Relaxed surfaces of Hf4ScTaO12 (Cmm2)

Miller indices refer to the conventional cell with roughly a = 6.8 Å, b = 6.8 Å, c = 9.6 Å. A slab's termination, or an adsorbate's site, needn't be the most stable one. Unless it was free, the lattice is the bulk crystal's, which may come from another functional.

A (010) slab (12 Hf, 36 O, 3 Sc and 3 Ta atoms), relaxed in RPBE:
54
Lattice="6.9095 0 0 0 9.7041 0 0 0 24.6305" pbc="T T F"
O 0 8.124 7.527
O 0 1.725 7.594
O 0 4.748 7.569
O 2.176 0.032 8.689
O 4.734 0.032 8.689
O 2.148 3.24 8.672
O 4.762 3.24 8.672
Ta 0 3.279 8.691
Sc 0 6.536 8.657
O 2.179 6.461 8.712
O 4.731 6.461 8.712
Hf 0 9.675 8.708
Hf 3.455 1.63 8.983
Hf 3.455 4.879 8.979
Hf 3.455 8.075 8.976
O 0 1.707 10.235
O 0 4.633 10.249
O 0 8.166 10.224
O 3.455 1.688 10.983
O 3.455 4.751 10.977
O 3.455 8.113 10.951
O 1.39 0.022 12.315
O 5.519 0.022 12.315
Hf 0 1.59 12.315
O 1.487 3.209 12.315
O 5.423 3.209 12.315
Ta 3.455 3.275 12.315
Hf 0 4.883 12.315
O 1.366 6.443 12.315
O 5.543 6.443 12.315
Sc 3.455 6.481 12.315
Hf 0 8.054 12.315
Hf 3.455 9.675 12.315
O 3.455 1.688 13.648
O 3.455 4.751 13.653
O 3.455 8.113 13.679
O 0 1.707 14.395
O 0 4.633 14.382
O 0 8.166 14.407
Hf 3.455 1.63 15.647
Hf 3.455 4.879 15.652
Hf 3.455 8.075 15.655
O 2.176 0.032 15.942
O 4.734 0.032 15.942
Ta 0 3.279 15.94
O 2.179 6.461 15.918
O 4.731 6.461 15.918
Hf 0 9.675 15.922
O 2.148 3.24 15.959
O 4.762 3.24 15.959
Sc 0 6.536 15.973
O 0 1.725 17.036
O 0 4.748 17.062
O 0 8.124 17.104

A (010) slab with H added as an adsorbate (1 H, 12 Hf, 36 O, 3 Sc and 3 Ta atoms, net moment 1 μB), relaxed in RPBE with the first 36 atoms held:
55
Lattice="6.9095 0 0 0 9.7041 0 0 0 24.6305" pbc="T T F"
O 0 1.725 6.344
O 0 4.748 6.319
O 0 8.124 6.277
O 2.176 0.032 7.439
O 4.734 0.032 7.439
O 2.148 3.24 7.422
O 4.762 3.24 7.422
Ta 0 3.279 7.441
Sc 0 6.536 7.407
O 2.179 6.461 7.462
O 4.731 6.461 7.462
Hf 0 9.675 7.458
Hf 3.455 1.63 7.733
Hf 3.455 4.879 7.729
Hf 3.455 8.075 7.726
O 0 1.707 8.985
O 0 4.633 8.999
O 0 8.166 8.974
O 3.455 1.688 9.733
O 3.455 4.751 9.727
O 3.455 8.113 9.701
O 1.39 0.022 11.065
O 5.519 0.022 11.065
Hf 0 1.59 11.065
O 1.487 3.209 11.065
O 5.423 3.209 11.065
Ta 3.455 3.275 11.065
Hf 0 4.883 11.065
O 1.366 6.443 11.065
O 5.543 6.443 11.065
Sc 3.455 6.481 11.065
Hf 0 8.054 11.065
Hf 3.455 9.675 11.065
O 3.455 1.688 12.398
O 3.455 4.751 12.403
O 3.455 8.113 12.429
O 0.001 1.669 13.222
O 0 4.7 13.237
O 0.001 8.151 13.245
Hf 3.454 1.644 14.36
Hf 3.455 4.886 14.351
Hf 3.455 8.079 14.377
Hf 0 0.083 14.569
Sc 0 6.424 14.566
O 2.158 0.034 14.709
O 4.751 0.034 14.707
O 2.13 3.247 14.722
O 4.779 3.247 14.722
O 2.161 6.478 14.681
O 4.748 6.478 14.68
Ta 0 3.304 14.771
O 0 1.721 15.845
O 0 4.778 15.88
O 6.907 8.121 15.942
H 0.015 8.098 16.907

A (100) slab (12 Hf, 36 O, 3 Sc and 3 Ta atoms), relaxed in RPBE:
54
Lattice="6.9254 0 0 0 9.7041 0 0 0 24.7259" pbc="T T F"
O 0 0.01 7.586
O 0 3.246 7.609
O 0 6.459 7.58
Hf 0 1.617 8.722
O 2.209 1.725 8.734
O 4.717 1.725 8.734
O 2.194 4.704 8.765
O 4.731 4.704 8.765
Hf 0 4.875 8.752
Hf 0 8.076 8.761
O 2.18 8.126 8.758
O 4.746 8.126 8.758
Sc 3.463 6.498 8.978
Hf 3.463 9.677 9.005
Ta 3.463 3.264 9.086
O 0 0.045 10.273
O 0 6.453 10.258
O 0 3.211 10.376
O 3.463 0.028 10.993
O 3.463 3.23 10.976
O 3.463 6.456 11.009
Hf 3.463 1.582 12.363
O 1.388 1.707 12.363
O 5.538 1.707 12.363
Ta 0 3.284 12.363
O 1.391 4.718 12.363
O 5.534 4.718 12.363
Hf 3.463 4.927 12.363
Sc 0 6.51 12.363
Hf 3.463 8.048 12.363
O 1.403 8.147 12.363
O 5.522 8.147 12.363
Hf 0 9.687 12.363
O 3.463 0.028 13.733
O 3.463 6.456 13.717
O 3.463 3.23 13.75
O 0 3.211 14.35
O 0 0.045 14.453
O 0 6.453 14.468
Ta 3.463 3.264 15.64
Sc 3.463 6.498 15.748
Hf 3.463 9.677 15.721
Hf 0 1.617 16.004
O 2.209 1.725 15.992
O 4.717 1.725 15.992
O 2.194 4.704 15.961
O 4.731 4.704 15.961
Hf 0 4.875 15.973
Hf 0 8.076 15.965
O 2.18 8.126 15.968
O 4.746 8.126 15.968
O 0 0.01 17.14
O 0 3.246 17.117
O 0 6.459 17.146

A (100) slab with H added as an adsorbate (1 H, 12 Hf, 36 O, 3 Sc and 3 Ta atoms, net moment 1 μB), relaxed in RPBE with the first 36 atoms held:
55
Lattice="6.9254 0 0 0 9.7041 0 0 0 24.7259" pbc="T T F"
O 0 0.01 6.336
O 0 6.459 6.33
O 0 3.246 6.359
Hf 0 1.617 7.472
O 2.209 1.725 7.484
O 4.717 1.725 7.484
O 2.194 4.704 7.515
O 4.731 4.704 7.515
Hf 0 4.875 7.502
Hf 0 8.076 7.511
O 2.18 8.126 7.508
O 4.746 8.126 7.508
Sc 3.463 6.498 7.728
Ta 3.463 3.264 7.836
Hf 3.463 9.677 7.755
O 0 0.045 9.023
O 0 6.453 9.008
O 0 3.211 9.126
O 3.463 0.028 9.743
O 3.463 3.23 9.726
O 3.463 6.456 9.759
Hf 3.463 1.582 11.113
O 1.388 1.707 11.113
O 5.538 1.707 11.113
Ta 0 3.284 11.113
O 1.391 4.718 11.113
O 5.534 4.718 11.113
Hf 3.463 4.927 11.113
Sc 0 6.51 11.113
Hf 3.463 8.048 11.113
O 1.403 8.147 11.113
O 5.522 8.147 11.113
Hf 0 9.687 11.113
O 3.463 0.028 12.483
O 3.463 3.23 12.5
O 3.463 6.456 12.467
O 0.001 3.225 13.182
O 0.002 0.045 13.25
O 0.002 6.474 13.265
Ta 3.464 3.259 14.378
Sc 3.465 6.459 14.488
Hf 3.464 9.679 14.464
Hf 0.001 4.949 14.625
Hf 0.001 1.54 14.675
O 2.167 4.737 14.748
O 4.763 4.737 14.746
O 2.182 1.703 14.779
O 4.747 1.703 14.777
Hf 0.003 8.077 14.802
O 2.164 8.137 14.751
O 4.767 8.138 14.752
O 0.006 0.043 15.937
O 0.005 6.429 15.932
O 0.002 3.244 15.997
H 0.044 3.265 16.961
